Relaxed structures from a DFT study of these cases:
- H2 adsorbed on amorphous Si3N4 with 4.3 NH2 and 4.3 NH per nm², carrying the product of Mo(PhEt)2 → Mo(PhEt)* + PhEt
- the reaction Mo(PhEt)* + H2 → Mo(H2)* + PhEt (with further changes of bonds, with the co-reactant's H-H bond parted) on amorphous Si3N4 with 4.3 NH2 and 4.3 NH per nm², carrying the product of Mo(PhEt)2 → Mo(PhEt)* + PhEt
- the reaction Mo(PhEt)* + H2 → MoH(PhEt·H)* on amorphous Si3N4 with 4.3 NH2 and 4.3 NH per nm², carrying the product of Mo(PhEt)2 → Mo(PhEt)* + PhEt

They can include metastable forms and reference structures, such as a clean host or a free molecule. Learned potentials proposed many of the starting structures, and made any amorphous part.

A slab (C8H38MoN46Si31), relaxed in r2SCAN+rVV10 with the first 39 atoms held:
124
Lattice="10.7284 0 0 0.5929 10.8538 0 0 0 27.5" pbc="T T F"
H 2.188 4.547 6
H 5.754 2.33 6.18
H 10.494 4.26 6.169
H 3.997 7.335 6.398
H 6.981 8.052 6.418
H 3.483 2.948 6.589
H 6.258 10.457 6.727
H 5.228 4.858 6.786
Si 1.007 4.578 6.898
H 1.956 8.568 7.009
H 10.335 1.802 7.178
N 3.734 6.919 7.282
Si 5.192 1.868 7.478
N 3.711 2.662 7.536
N 8.811 6.255 7.483
H 2.967 10.382 7.474
N 5.474 0.144 7.553
H 8.732 0.884 7.606
H 11.187 8.916 7.608
N 0.959 6.191 7.706
Si 7.428 7.49 7.714
N 8.138 0.096 7.828
Si 4.791 5.75 7.882
Si 2.231 7.385 7.867
N 10.335 8.554 8.019
N 1.193 3.546 8.276
Si 10.277 6.88 8.401
N 3.258 10.443 8.433
Si 10.619 2.415 8.501
N 6.178 6.616 8.522
Si 6.696 0.455 8.708
N 6.376 2.136 8.84
Si 2.89 3.427 8.774
Si 9.291 9.658 8.783
Si 8.696 4.95 8.914
N 7.897 8.588 8.904
N 9.094 3.269 8.985
N 3.942 4.813 9.137
N 2.371 7.853 9.543
Si 2.257 0.797 9.613
N 0.536 1.144 9.571
Si 3.471 9.263 9.64
Si 7.492 3.032 9.847
N 9.804 5.966 9.782
N 7.281 4.753 9.908
N 3.072 2.265 10
N 4.973 8.641 9.984
Si 6.62 8.936 10.007
Si 6.402 6.206 10.216
N 7.106 10.535 10.341
N 9.655 10.519 10.306
Si 3.914 5.079 10.821
N 3.403 10.567 10.81
Si 10.532 0.257 10.906
Si 1.995 7.069 11.113
N 4.994 6.271 11.224
N 6.922 7.65 11.151
N 2.294 5.332 11.267
Si 10.043 5.756 11.442
N 7.772 2.463 11.47
Si 8.438 10.303 11.49
Si 3.65 2.435 11.625
N 4.63 3.781 11.613
Si 4.787 7.945 11.626
N 0.966 9.669 11.621
N 10.504 4.115 11.809
N 0.403 7.04 11.771
N 3.08 8.01 12.14
N 4.73 1.245 12.232
N 10.469 1.345 12.289
Si 9.441 2.766 12.29
N 8.966 8.821 12.317
Si 4.337 10.699 12.277
Si 1.429 4.23 12.361
Si 10.642 8.557 12.428
Si 6.44 1.747 12.547
H 5.066 4.025 12.496
N 8.736 6.046 12.506
N 2.215 2.686 12.592
Si 7.886 7.506 12.565
N 5.227 9.282 12.688
H 6.19 9.558 12.848
N 7.307 0.3 12.868
H 8.233 5.247 12.865
Si 2.143 9.346 12.859
Si 1.261 1.385 13.249
N 2.925 10.82 13.325
H 8.112 10.787 13.783
N 6.179 2.777 13.883
N 9.107 3.129 13.94
N 0.851 8.795 13.882
N 1.425 4.911 13.964
H 1.121 5.878 14.003
N 6.979 7.402 14.004
H 6.851 3.412 14.275
H 9.04 4.091 14.315
H 6.219 8.012 14.258
H 2.339 4.87 14.405
H 8.585 2.495 14.525
H 5.355 2.666 14.452
H 0.918 8.165 14.669
H 7.443 7.019 14.816
N 0.819 1.699 14.907
H 10.716 1.185 15.184
H 1.548 1.401 15.547
Mo 10.821 3.845 15.555
H 3.478 3.606 15.792
H 9.799 6.656 16.144
H 3.603 5.305 16.282
H 8.138 4.782 16.474
C 3.672 4.274 16.64
C 10.122 5.7 16.553
H 1.495 6.245 16.629
C 9.184 4.636 16.752
C 0.764 5.469 16.865
H 4.701 4.117 16.976
C 9.585 3.407 17.36
C 1.223 4.227 17.401
H 8.86 2.625 17.566
C 0.238 3.208 17.635
C 2.67 3.998 17.761
H 0.569 2.239 18.007
H 2.783 2.958 18.083
H 2.938 4.61 18.631

A slab (H30MoN46Si31), relaxed in r2SCAN+rVV10 with the first 39 atoms held:
108
Lattice="10.7284 0 0 0.5929 10.8538 0 0 0 27.5" pbc="T T F"
H 2.188 4.547 6
H 5.754 2.33 6.18
H 10.494 4.26 6.169
H 3.997 7.335 6.398
H 6.981 8.052 6.418
H 3.483 2.948 6.589
H 6.258 10.457 6.727
H 5.228 4.858 6.786
Si 1.007 4.578 6.898
H 1.956 8.568 7.009
H 10.335 1.802 7.178
N 3.734 6.919 7.282
Si 5.192 1.868 7.478
N 3.711 2.662 7.536
N 8.811 6.255 7.483
H 2.967 10.382 7.474
N 5.474 0.144 7.553
H 8.732 0.884 7.606
H 11.187 8.916 7.608
N 0.959 6.191 7.706
Si 7.428 7.49 7.714
N 8.138 0.096 7.828
Si 4.791 5.75 7.882
Si 2.231 7.385 7.867
N 10.335 8.554 8.019
N 1.193 3.546 8.276
Si 10.277 6.88 8.401
N 3.258 10.443 8.433
Si 10.619 2.415 8.501
N 6.178 6.616 8.522
Si 6.696 0.455 8.708
N 6.376 2.136 8.84
Si 2.89 3.427 8.774
Si 9.291 9.658 8.783
Si 8.696 4.95 8.914
N 7.897 8.588 8.904
N 9.094 3.269 8.985
N 3.942 4.813 9.137
N 2.371 7.853 9.543
Si 2.26 0.795 9.612
N 0.542 1.139 9.554
Si 3.474 9.267 9.644
Si 7.489 3.039 9.844
N 9.803 5.971 9.78
N 7.283 4.761 9.915
N 3.114 2.245 9.962
N 4.976 8.639 9.994
Si 6.624 8.934 10.012
Si 6.397 6.215 10.213
N 7.11 10.534 10.346
N 9.658 10.495 10.299
Si 3.921 5.081 10.829
N 3.401 10.569 10.818
Si 10.534 0.256 10.895
Si 2.002 7.08 11.14
N 6.954 7.637 11.14
N 4.994 6.283 11.235
N 2.32 5.341 11.356
Si 10.059 5.752 11.431
N 7.772 2.502 11.484
Si 8.446 10.287 11.49
Si 3.675 2.426 11.583
N 4.683 3.771 11.586
Si 4.765 7.962 11.64
N 0.967 9.67 11.623
N 10.511 4.106 11.76
N 0.406 7.032 11.79
N 4.745 1.243 12.218
N 10.436 1.333 12.233
Si 9.475 2.742 12.233
N 3.073 8.033 12.158
N 8.982 8.815 12.334
Si 4.318 10.713 12.304
Si 1.425 4.177 12.37
Si 10.658 8.56 12.431
Si 6.445 1.734 12.516
N 2.247 2.675 12.489
H 4.974 4.052 12.515
N 8.756 6.022 12.532
H 8.108 5.244 12.599
Si 7.902 7.502 12.556
N 5.229 9.292 12.694
H 6.192 9.585 12.835
N 7.268 0.267 12.86
Si 2.136 9.393 12.876
Si 1.258 1.484 13.388
N 2.917 10.851 13.36
H 7.726 0.103 13.746
N 6.348 2.719 13.94
H 6.587 3.698 13.907
N 0.853 8.798 13.895
N 9.221 3.156 13.959
N 6.961 7.379 13.981
H 9.117 4.165 14.058
N 1.179 4.61 14.07
H 0.662 5.469 14.226
H 6.223 8.03 14.206
H 8.395 2.724 14.379
H 5.52 2.59 14.508
H 2.026 4.66 14.626
H 0.98 8.106 14.619
H 7.441 7.07 14.813
H 1.919 2.201 15.004
Mo 0.263 2.536 15.198
H 10.3 0.044 15.835
N 10.24 1.019 16.111
H 1.296 3.214 16.385
H 9.708 1.095 16.979

A slab (C8H38MoN46Si31), relaxed in r2SCAN+rVV10 with the first 39 atoms held:
124
Lattice="10.7284 0 0 0.5929 10.8538 0 0 0 27.5" pbc="T T F"
H 2.188 4.547 6
H 5.754 2.33 6.18
H 10.494 4.261 6.169
H 3.997 7.335 6.398
H 6.981 8.052 6.417
H 3.483 2.948 6.589
H 6.258 10.457 6.727
H 5.228 4.859 6.786
Si 1.007 4.577 6.898
H 1.956 8.568 7.009
H 10.335 1.802 7.178
N 3.734 6.919 7.282
Si 5.192 1.868 7.478
N 3.711 2.662 7.536
N 8.811 6.255 7.483
H 2.967 10.382 7.474
N 5.474 0.144 7.553
H 8.732 0.884 7.605
H 11.187 8.916 7.608
N 0.959 6.191 7.706
Si 7.428 7.49 7.714
N 8.138 0.096 7.828
Si 4.791 5.75 7.882
Si 2.231 7.385 7.867
N 10.335 8.554 8.019
N 1.193 3.546 8.275
Si 10.277 6.88 8.401
N 3.258 10.443 8.433
Si 10.619 2.415 8.501
N 6.178 6.616 8.522
Si 6.697 0.455 8.707
N 6.376 2.136 8.839
Si 2.889 3.427 8.774
Si 9.291 9.658 8.783
Si 8.696 4.95 8.914
N 7.897 8.588 8.904
N 9.094 3.269 8.985
N 3.942 4.813 9.137
N 2.371 7.853 9.543
Si 2.258 0.797 9.613
N 0.537 1.143 9.569
Si 3.471 9.262 9.64
Si 7.492 3.032 9.847
N 9.804 5.966 9.782
N 7.281 4.753 9.909
N 3.072 2.266 10
N 4.973 8.641 9.984
Si 6.621 8.937 10.006
Si 6.402 6.206 10.217
N 7.107 10.535 10.34
N 9.655 10.521 10.305
Si 3.914 5.079 10.822
N 3.405 10.567 10.81
Si 10.533 0.258 10.904
Si 1.996 7.069 11.115
N 4.994 6.271 11.225
N 6.922 7.651 11.151
N 2.295 5.331 11.273
Si 10.045 5.756 11.443
N 7.771 2.462 11.469
Si 8.438 10.305 11.489
Si 3.65 2.434 11.626
N 4.631 3.78 11.613
Si 4.788 7.945 11.626
N 0.967 9.669 11.618
N 10.504 4.115 11.811
N 0.405 7.04 11.771
N 3.081 8.01 12.14
N 4.731 1.245 12.232
N 10.47 1.345 12.285
Si 9.44 2.765 12.287
N 8.968 8.823 12.312
Si 4.338 10.698 12.277
Si 1.429 4.229 12.366
Si 10.643 8.559 12.425
Si 6.439 1.748 12.547
H 5.065 4.026 12.496
N 8.738 6.048 12.506
N 2.215 2.685 12.594
Si 7.889 7.509 12.563
N 5.228 9.282 12.688
H 6.191 9.558 12.848
N 7.307 0.302 12.868
H 8.239 5.25 12.873
Si 2.144 9.346 12.858
Si 1.261 1.383 13.247
N 2.925 10.82 13.324
H 8.11 10.785 13.782
N 6.176 2.776 13.885
N 9.099 3.122 13.936
N 0.85 8.798 13.88
N 1.417 4.898 13.975
H 1.111 5.864 14.024
N 6.988 7.41 14.005
H 6.843 3.415 14.279
H 9.031 4.083 14.321
H 6.221 8.012 14.257
H 2.328 4.852 14.422
H 8.568 2.486 14.511
H 5.35 2.662 14.452
H 0.916 8.168 14.666
H 7.456 7.032 14.817
N 0.81 1.689 14.904
H 10.704 1.176 15.17
H 1.533 1.384 15.548
Mo 10.792 3.825 15.558
H 3.395 3.445 15.833
H 9.846 6.658 16.161
H 3.585 5.133 16.333
H 8.12 4.841 16.448
C 10.132 5.689 16.565
C 3.616 4.098 16.685
C 9.157 4.655 16.737
H 1.521 6.163 16.686
C 0.761 5.411 16.9
H 4.637 3.9 17.022
C 9.507 3.405 17.332
C 1.166 4.149 17.432
H 8.754 2.644 17.516
C 10.875 3.158 17.633
C 2.6 3.861 17.802
H 0.438 2.174 17.999
H 2.669 2.817 18.124
H 2.889 4.461 18.674

A slab (H30MoN46Si31, net moment 2 μB), relaxed in r2SCAN+rVV10 with the first 39 atoms held:
108
Lattice="10.7284 0 0 0.5929 10.8538 0 0 0 27.5" pbc="T T F"
H 2.188 4.547 6
H 5.754 2.33 6.18
H 10.494 4.261 6.169
H 3.997 7.335 6.398
H 6.981 8.052 6.417
H 3.483 2.948 6.589
H 6.258 10.457 6.727
H 5.228 4.859 6.786
Si 1.007 4.577 6.898
H 1.956 8.568 7.009
H 10.335 1.802 7.178
N 3.734 6.919 7.282
Si 5.192 1.868 7.478
N 3.711 2.662 7.536
N 8.811 6.255 7.483
H 2.967 10.382 7.474
N 5.474 0.144 7.553
H 8.732 0.884 7.605
H 11.187 8.916 7.608
N 0.959 6.191 7.706
Si 7.428 7.49 7.714
N 8.138 0.096 7.828
Si 4.791 5.75 7.882
Si 2.231 7.385 7.867
N 10.335 8.554 8.019
N 1.193 3.546 8.275
Si 10.277 6.88 8.401
N 3.258 10.443 8.433
Si 10.619 2.415 8.501
N 6.178 6.616 8.522
Si 6.697 0.455 8.707
N 6.376 2.136 8.839
Si 2.889 3.427 8.774
Si 9.291 9.658 8.783
Si 8.696 4.95 8.914
N 7.897 8.588 8.904
N 9.094 3.269 8.985
N 3.942 4.813 9.137
N 2.371 7.853 9.543
Si 2.259 0.796 9.616
N 0.539 1.143 9.565
Si 3.474 9.268 9.643
Si 7.487 3.037 9.85
N 9.802 5.969 9.781
N 7.285 4.76 9.918
N 3.101 2.251 9.974
N 4.977 8.641 9.99
Si 6.625 8.936 10.011
Si 6.399 6.214 10.214
N 7.115 10.535 10.343
N 9.662 10.497 10.302
Si 3.925 5.077 10.827
N 3.399 10.566 10.818
Si 10.532 0.26 10.904
Si 1.998 7.075 11.125
N 6.95 7.641 11.142
N 4.994 6.281 11.231
N 2.31 5.335 11.312
Si 10.046 5.758 11.434
N 7.766 2.491 11.488
Si 8.45 10.298 11.491
Si 3.658 2.43 11.606
N 4.662 3.771 11.591
Si 4.769 7.958 11.633
N 0.965 9.681 11.646
N 10.498 4.115 11.786
N 0.401 7.037 11.773
N 4.741 1.246 12.224
N 3.074 8.02 12.151
N 10.417 1.338 12.253
Si 9.449 2.752 12.257
Si 1.432 4.175 12.327
N 8.979 8.823 12.341
Si 4.319 10.717 12.301
Si 10.657 8.557 12.435
Si 6.433 1.742 12.547
N 2.213 2.658 12.516
H 5.062 4.015 12.491
N 8.752 6.036 12.541
Si 7.896 7.512 12.562
H 8.117 5.254 12.657
N 5.224 9.29 12.689
H 6.189 9.577 12.817
N 7.307 0.298 12.862
Si 2.146 9.375 12.882
Si 1.146 1.388 13.398
N 2.928 10.846 13.355
H 8.116 10.792 13.778
N 6.189 2.754 13.904
N 0.869 8.748 13.891
N 9.226 3.127 13.972
N 1.316 4.845 13.999
H 0.747 5.689 13.994
N 6.961 7.41 13.989
H 8.927 4.079 14.166
H 6.203 8.038 14.21
H 6.843 3.398 14.308
H 2.227 5.107 14.369
H 8.664 2.494 14.529
H 5.361 2.63 14.466
H 0.991 8.053 14.613
H 7.415 7.065 14.82
H 10.117 0.445 14.938
N 0.328 0.821 14.944
Mo 0.592 3.011 15.137
H 0.884 0.265 15.581
H 2.214 2.785 15.785
H 10.151 2.643 16.333
